Relaxed structures from a DFT study of SiMe3(OH) adsorbed on bare Rh(111)

They can include metastable forms and reference structures, such as a clean host or a free molecule. Learned potentials proposed many of the starting structures, and made any amorphous part.

A slab (C3H10ORh64Si), relaxed in r2SCAN+rVV10 with the first 32 atoms held:
79
Lattice="10.7142 0 0 -5.3571 9.2788 0 0 0 27" pbc="T T F"
Rh 0 1.546 5
Rh 2.679 1.546 5
Rh 5.357 1.546 5
Rh 8.036 1.546 5
Rh -1.339 3.866 5
Rh 1.339 3.866 5
Rh 4.018 3.866 5
Rh 6.696 3.866 5
Rh -2.679 6.186 5
Rh 0 6.186 5
Rh 2.679 6.186 5
Rh 5.357 6.186 5
Rh -4.018 8.506 5
Rh -1.339 8.506 5
Rh 1.339 8.506 5
Rh 4.018 8.506 5
Rh 1.339 0.773 7.187
Rh 4.018 0.773 7.187
Rh 6.696 0.773 7.187
Rh 9.375 0.773 7.187
Rh 0 3.093 7.187
Rh 2.679 3.093 7.187
Rh 5.357 3.093 7.187
Rh 8.036 3.093 7.187
Rh -1.339 5.413 7.187
Rh 1.339 5.413 7.187
Rh 4.018 5.413 7.187
Rh 6.696 5.413 7.187
Rh -2.679 7.732 7.187
Rh 0 7.732 7.187
Rh 2.679 7.732 7.187
Rh 5.357 7.732 7.187
Rh 2.672 0.002 9.328
Rh 5.353 0 9.334
Rh 8.03 0.001 9.333
Rh 10.71 0.003 9.335
Rh -1.343 2.325 9.334
Rh 1.333 2.325 9.336
Rh 4.013 2.323 9.336
Rh 6.691 2.323 9.336
Rh -2.681 4.644 9.335
Rh 2.672 4.644 9.335
Rh 5.352 4.642 9.335
Rh -4.02 6.962 9.333
Rh 4.011 6.962 9.335
Rh -0.005 4.65 9.357
Rh -1.339 6.959 9.352
Rh 1.326 6.957 9.355
Rh -0.008 1.545 11.489
Rh 2.672 1.547 11.489
Rh 8.027 1.549 11.49
Rh 5.35 1.551 11.493
Rh -1.357 3.86 11.489
Rh 1.344 3.855 11.493
Rh 4.016 3.869 11.49
Rh 6.685 3.869 11.49
Rh -2.705 6.192 11.486
Rh 2.691 6.192 11.485
Rh 5.351 6.192 11.49
Rh -4.027 8.512 11.491
Rh -1.356 8.53 11.482
Rh 1.337 8.522 11.484
Rh 4.011 8.512 11.491
Rh 0 6.189 11.564
O -0.06 6.36 13.765
H -1.498 3.476 13.943
H 1.504 3.611 13.94
H -0.62 7.138 13.889
H 2.377 4.925 14.742
C -1.556 4.101 14.847
C 1.515 4.26 14.83
H -2.487 4.672 14.789
Si -0.069 5.202 15.007
H -1.629 3.418 15.699
H 1.672 3.603 15.691
C -0.135 6.188 16.585
H -1.043 6.794 16.64
H 0.724 6.857 16.669
H -0.133 5.527 17.455

A slab (C3H10ORh64Si), relaxed in r2SCAN+rVV10 with the first 32 atoms held:
79
Lattice="10.7142 0 0 -5.3571 9.2788 0 0 0 27" pbc="T T F"
Rh 0 1.546 5
Rh 2.679 1.546 5
Rh 5.357 1.546 5
Rh 8.036 1.546 5
Rh -1.339 3.866 5
Rh 1.339 3.866 5
Rh 4.018 3.866 5
Rh 6.696 3.866 5
Rh -2.679 6.186 5
Rh 0 6.186 5
Rh 2.679 6.186 5
Rh 5.357 6.186 5
Rh -4.018 8.506 5
Rh -1.339 8.506 5
Rh 1.339 8.506 5
Rh 4.018 8.506 5
Rh 1.339 0.773 7.187
Rh 4.018 0.773 7.187
Rh 6.696 0.773 7.187
Rh 9.375 0.773 7.187
Rh 0 3.093 7.187
Rh 2.679 3.093 7.187
Rh 5.357 3.093 7.187
Rh 8.036 3.093 7.187
Rh -1.339 5.413 7.187
Rh 1.339 5.413 7.187
Rh 4.018 5.413 7.187
Rh 6.696 5.413 7.187
Rh -2.679 7.732 7.187
Rh 0 7.732 7.187
Rh 2.679 7.732 7.187
Rh 5.357 7.732 7.187
Rh 2.677 0 9.335
Rh 5.353 0 9.334
Rh 8.03 0.001 9.334
Rh 10.71 0.003 9.335
Rh -1.343 2.324 9.333
Rh 1.333 2.321 9.329
Rh 4.014 2.322 9.336
Rh 6.692 2.322 9.335
Rh -2.68 4.642 9.334
Rh 2.672 4.644 9.334
Rh 5.352 4.642 9.337
Rh -4.019 6.961 9.335
Rh 4.011 6.962 9.334
Rh -0.005 4.648 9.352
Rh -1.338 6.958 9.358
Rh 1.326 6.957 9.356
Rh -0.007 1.55 11.492
Rh 2.668 1.555 11.488
Rh 5.352 1.556 11.489
Rh 8.029 1.552 11.492
Rh -1.352 3.858 11.484
Rh 1.344 3.853 11.482
Rh 4.011 3.87 11.494
Rh 6.687 3.867 11.49
Rh -2.705 6.187 11.492
Rh 2.689 6.189 11.486
Rh 5.347 6.19 11.488
Rh -4.032 8.514 11.489
Rh -1.355 8.529 11.493
Rh 1.342 8.523 11.483
Rh 4.013 8.511 11.491
Rh -0.003 6.194 11.563
O 0.112 6.092 13.766
H 0.54 5.236 13.902
H -3.105 6.206 13.949
H -1.556 8.784 13.927
H 0.019 8.929 14.722
H -2.525 4.775 14.809
C -0.977 8.489 14.816
C -2.582 5.866 14.856
Si -0.905 6.648 15.006
H -3.217 6.137 15.705
H -1.475 8.946 15.676
H 0.036 5.046 16.648
C -0.064 6.132 16.584
H 0.934 6.569 16.661
H -0.64 6.457 17.454

A slab (C3H10ORh64Si), relaxed in r2SCAN+rVV10 with the first 32 atoms held:
79
Lattice="10.7142 0 0 -5.3571 9.2788 0 0 0 27" pbc="T T F"
Rh 0 1.546 5
Rh 2.679 1.546 5
Rh 5.357 1.546 5
Rh 8.036 1.546 5
Rh -1.339 3.866 5
Rh 1.339 3.866 5
Rh 4.018 3.866 5
Rh 6.696 3.866 5
Rh -2.679 6.186 5
Rh 0 6.186 5
Rh 2.679 6.186 5
Rh 5.357 6.186 5
Rh -4.018 8.506 5
Rh -1.339 8.506 5
Rh 1.339 8.506 5
Rh 4.018 8.506 5
Rh 1.339 0.773 7.187
Rh 4.018 0.773 7.187
Rh 6.696 0.773 7.187
Rh 9.375 0.773 7.187
Rh 0 3.093 7.187
Rh 2.679 3.093 7.187
Rh 5.357 3.093 7.187
Rh 8.036 3.093 7.187
Rh -1.339 5.413 7.187
Rh 1.339 5.413 7.187
Rh 4.018 5.413 7.187
Rh 6.696 5.413 7.187
Rh -2.679 7.732 7.187
Rh 0 7.732 7.187
Rh 2.679 7.732 7.187
Rh 5.357 7.732 7.187
Rh 2.672 0.002 9.329
Rh 5.352 0.001 9.333
Rh 8.03 0.001 9.333
Rh 10.709 0.002 9.335
Rh 1.333 2.324 9.335
Rh 4.013 2.323 9.336
Rh 6.691 2.323 9.337
Rh 9.371 2.325 9.334
Rh -2.682 4.644 9.334
Rh 2.671 4.644 9.338
Rh 5.351 4.642 9.335
Rh -4.02 6.962 9.333
Rh 4.011 6.962 9.335
Rh -0.006 4.651 9.356
Rh -1.341 6.961 9.35
Rh 1.325 6.957 9.358
Rh -0.01 1.547 11.489
Rh 2.673 1.547 11.488
Rh 5.35 1.551 11.493
Rh 8.028 1.55 11.492
Rh -1.357 3.859 11.482
Rh 1.341 3.853 11.492
Rh 4.017 3.867 11.491
Rh 6.688 3.869 11.492
Rh -2.704 6.189 11.486
Rh 2.691 6.191 11.492
Rh 5.353 6.191 11.488
Rh -4.027 8.512 11.491
Rh -1.355 8.53 11.483
Rh 1.335 8.524 11.483
Rh 4.012 8.514 11.489
Rh -0.003 6.186 11.563
O -0.174 6.278 13.759
H 1.501 3.603 13.944
H -0.64 7.113 13.897
H 3.046 6.185 13.956
H -0.062 3.452 14.76
C 0.932 3.901 14.837
H 2.449 7.626 14.786
C 2.515 6.537 14.854
Si 0.844 5.743 15.008
H 1.445 3.457 15.696
H 3.147 6.286 15.711
C -0.006 6.269 16.579
H -0.11 7.355 16.634
H -1.003 5.828 16.656
H 0.568 5.953 17.453

A slab (C3H10ORh64Si), relaxed in r2SCAN+rVV10 with the first 32 atoms held:
79
Lattice="10.7142 0 0 -5.3571 9.2788 0 0 0 27" pbc="T T F"
Rh 0 1.546 5
Rh 2.679 1.546 5
Rh 5.357 1.546 5
Rh 8.036 1.546 5
Rh -1.339 3.866 5
Rh 1.339 3.866 5
Rh 4.018 3.866 5
Rh 6.696 3.866 5
Rh -2.679 6.186 5
Rh 0 6.186 5
Rh 2.679 6.186 5
Rh 5.357 6.186 5
Rh -4.018 8.506 5
Rh -1.339 8.506 5
Rh 1.339 8.506 5
Rh 4.018 8.506 5
Rh 1.339 0.773 7.187
Rh 4.018 0.773 7.187
Rh 6.696 0.773 7.187
Rh 9.375 0.773 7.187
Rh 0 3.093 7.187
Rh 2.679 3.093 7.187
Rh 5.357 3.093 7.187
Rh 8.036 3.093 7.187
Rh -1.339 5.413 7.187
Rh 1.339 5.413 7.187
Rh 4.018 5.413 7.187
Rh 6.696 5.413 7.187
Rh -2.679 7.732 7.187
Rh 0 7.732 7.187
Rh 2.679 7.732 7.187
Rh 5.357 7.732 7.187
Rh 2.674 0.004 9.329
Rh 10.707 0.003 9.336
Rh 1.335 2.322 9.334
Rh 4.015 2.32 9.333
Rh 6.691 2.32 9.334
Rh 9.369 2.32 9.334
Rh -0.004 4.644 9.333
Rh 2.673 4.644 9.334
Rh 5.352 4.643 9.335
Rh 8.03 4.643 9.337
Rh -1.342 6.963 9.333
Rh 4.01 6.963 9.339
Rh 6.691 6.962 9.336
Rh 5.355 0 9.35
Rh 1.334 6.972 9.357
Rh 2.666 9.278 9.356
Rh -0.005 1.555 11.489
Rh 2.669 1.551 11.491
Rh 5.341 1.566 11.486
Rh 8.034 1.565 11.483
Rh -1.347 3.871 11.492
Rh 1.329 3.867 11.489
Rh 4.011 3.867 11.488
Rh 6.69 3.872 11.491
Rh -2.686 6.189 11.493
Rh -0.018 6.179 11.483
Rh 2.68 6.172 11.492
Rh 5.356 6.185 11.491
Rh -4.021 8.51 11.488
Rh -1.368 8.507 11.483
Rh 4.031 8.51 11.493
Rh 1.338 8.507 11.563
O 1.177 8.608 13.76
H 4.324 8.385 13.935
H 0.221 8.62 13.898
H 2.774 5.807 13.964
H 9.086 0.56 14.751
H 1.222 5.662 14.794
C 3.798 8.751 14.83
C 2.215 6.115 14.86
Si 2.131 7.964 15.009
H 2.732 5.678 15.72
H 4.435 8.507 15.685
H 0.263 8.053 16.638
C 1.272 8.471 16.58
H 6.55 0.279 16.654
H 1.821 8.114 17.454

A slab (C3H10ORh64Si), relaxed in rev-vdW-DF2 with the first 32 atoms held:
79
Lattice="10.7806 0 0 -5.3903 9.3363 0 0 0 27.1674" pbc="T T F"
Rh 0 1.556 5.031
Rh 2.696 1.556 5.031
Rh 5.39 1.556 5.031
Rh 8.086 1.556 5.031
Rh -1.347 3.89 5.031
Rh 1.347 3.89 5.031
Rh 4.043 3.89 5.031
Rh 6.737 3.89 5.031
Rh -2.696 6.224 5.031
Rh 0 6.224 5.031
Rh 2.696 6.224 5.031
Rh 5.39 6.224 5.031
Rh -4.043 8.559 5.031
Rh -1.347 8.559 5.031
Rh 1.347 8.559 5.031
Rh 4.043 8.559 5.031
Rh 1.347 0.778 7.232
Rh 4.043 0.778 7.232
Rh 6.737 0.778 7.232
Rh 9.433 0.778 7.232
Rh 0 3.112 7.232
Rh 2.696 3.112 7.232
Rh 5.39 3.112 7.232
Rh 8.086 3.112 7.232
Rh -1.347 5.447 7.232
Rh 1.347 5.447 7.232
Rh 4.043 5.447 7.232
Rh 6.738 5.447 7.232
Rh -2.696 7.78 7.232
Rh 0 7.78 7.232
Rh 2.696 7.78 7.232
Rh 5.39 7.78 7.232
Rh 2.688 0.003 9.39
Rh 5.385 0.002 9.394
Rh 8.079 0.002 9.393
Rh 10.775 0.003 9.395
Rh 1.341 2.339 9.395
Rh 4.037 2.338 9.396
Rh 6.731 2.338 9.397
Rh 9.428 2.339 9.394
Rh -0.006 4.681 9.416
Rh 2.687 4.673 9.397
Rh 5.384 4.671 9.396
Rh 8.081 4.673 9.395
Rh -1.35 7.004 9.411
Rh 1.332 7.001 9.417
Rh 4.035 7.006 9.395
Rh 6.734 7.005 9.394
Rh -0.01 1.558 11.562
Rh 2.688 1.557 11.561
Rh 5.383 1.561 11.566
Rh 8.077 1.56 11.564
Rh -1.364 3.883 11.555
Rh 1.35 3.878 11.561
Rh 4.04 3.892 11.564
Rh 6.729 3.893 11.564
Rh -2.721 6.228 11.558
Rh 0 6.223 11.635
Rh 2.707 6.228 11.561
Rh 5.385 6.23 11.561
Rh -4.052 8.565 11.564
Rh -1.364 8.583 11.556
Rh 1.344 8.576 11.555
Rh 4.036 8.566 11.562
O -0.196 6.34 13.848
H -0.694 7.173 13.955
H 1.432 3.685 14.126
H 2.997 6.334 14.152
H -0.106 3.525 15.011
C 0.89 3.992 15.041
H 2.378 7.756 15.023
C 2.454 6.658 15.06
Si 0.779 5.846 15.168
H 1.445 3.577 15.898
H 3.078 6.385 15.927
H -1.158 5.954 16.731
C -0.156 6.408 16.688
H -0.274 7.503 16.706
H 0.384 6.122 17.604

A slab (C3H10ORh64Si), relaxed in vdW-DF2 with the first 32 atoms held:
79
Lattice="11.1738 0 0 -5.5869 9.6768 0 0 0 28.1583" pbc="T T F"
Rh 0 1.612 5.215
Rh 2.794 1.612 5.215
Rh 5.587 1.612 5.215
Rh 8.381 1.612 5.215
Rh -1.396 4.032 5.215
Rh 1.396 4.032 5.215
Rh 4.19 4.032 5.215
Rh 6.983 4.032 5.215
Rh -2.794 6.451 5.215
Rh 0 6.451 5.215
Rh 2.794 6.451 5.215
Rh 5.587 6.451 5.215
Rh -4.19 8.871 5.215
Rh -1.396 8.871 5.215
Rh 1.396 8.871 5.215
Rh 4.19 8.871 5.215
Rh 1.396 0.806 7.495
Rh 4.19 0.806 7.495
Rh 6.983 0.806 7.495
Rh 9.777 0.806 7.495
Rh 0 3.226 7.495
Rh 2.794 3.226 7.495
Rh 5.587 3.226 7.495
Rh 8.381 3.226 7.495
Rh -1.396 5.645 7.495
Rh 1.396 5.645 7.495
Rh 4.19 5.645 7.495
Rh 6.983 5.645 7.495
Rh -2.794 8.064 7.495
Rh 0 8.064 7.495
Rh 2.794 8.064 7.495
Rh 5.587 8.064 7.495
Rh 2.787 0.002 9.728
Rh 5.582 0.001 9.733
Rh 8.374 0.001 9.732
Rh 11.168 0.003 9.733
Rh 1.39 2.424 9.732
Rh 4.185 2.422 9.735
Rh 6.978 2.422 9.736
Rh 9.773 2.424 9.732
Rh -2.797 4.843 9.733
Rh 2.786 4.842 9.733
Rh 5.581 4.841 9.735
Rh -4.193 7.261 9.732
Rh 4.183 7.261 9.733
Rh -0.006 4.853 9.758
Rh -1.397 7.259 9.753
Rh 1.381 7.255 9.758
Rh -0.009 1.613 11.981
Rh 2.787 1.614 11.982
Rh 5.58 1.618 11.986
Rh 8.372 1.617 11.985
Rh -1.415 4.022 11.974
Rh 1.402 4.016 11.976
Rh 4.188 4.033 11.984
Rh 6.975 4.035 11.985
Rh -2.821 6.454 11.978
Rh 2.809 6.454 11.977
Rh 5.582 6.456 11.982
Rh -4.199 8.876 11.984
Rh -1.413 8.896 11.976
Rh 1.396 8.89 11.975
Rh 4.184 8.877 11.982
Rh 0.001 6.448 12.065
O -0.182 6.583 14.421
H -0.669 7.416 14.53
H 1.286 3.828 14.755
H 2.986 6.436 14.828
H -0.266 3.744 15.596
C 0.744 4.157 15.65
C 2.451 6.756 15.729
H 2.43 7.85 15.73
Si 0.717 6.028 15.783
H 1.249 3.718 16.517
H 3.037 6.429 16.594
H -1.24 6.216 17.327
C -0.224 6.619 17.307
H -0.291 7.71 17.34
H 0.283 6.295 18.221
